Relaxed crystal structures

YSbSiO6 (P312), relaxed in HSE06:
{"group": "P312", "cell": {"a": 4.954, "c": 4.874}, "sites": [["Y", "1a", 0, 0, 0], ["Sb", "1d", "1/3", "2/3", 0.5], ["Si", "1f", "2/3", "1/3", 0.5], ["O", "6l", 0.3798, 0.0255, 0.2887]]}

YGeSbO6 (Cm), relaxed in HSE06:
{"group": "Cm", "cell": {"a": 9.746, "b": 3.801, "c": 7.02, "beta": 119.12}, "sites": [["Y", "2a", 0, 0, 0], ["Sb", "2a", 0.8406, 0, 0.4148], ["Ge", "2a", 0.1883, 0, 0.6196], ["O", "2a", 1.006, 0, 0.3342], ["O", "2a", 0.0363, 0, 0.7019], ["O", "2a", 0.6661, 0, 0.1305], ["O", "2a", 0.3551, 0, 0.8833], ["O", "2a", 0.3074, 0, 0.4494], ["O", "2a", 0.7235, 0, 0.5918]]}

YGeSbO6 (R3), relaxed in HSE06:
{"group": "R3", "cell": {"a": 5.117, "c": 15.513}, "sites": [["Y", "3a", 0, 0, 0.15], ["Ge", "3a", 0, 0, 0.3409], ["Sb", "3a", 0, 0, 0.6607], ["O", "9b", 0.3762, -0.0221, -0.0696], ["O", "9b", 0.004, -0.3688, 0.0708]]}
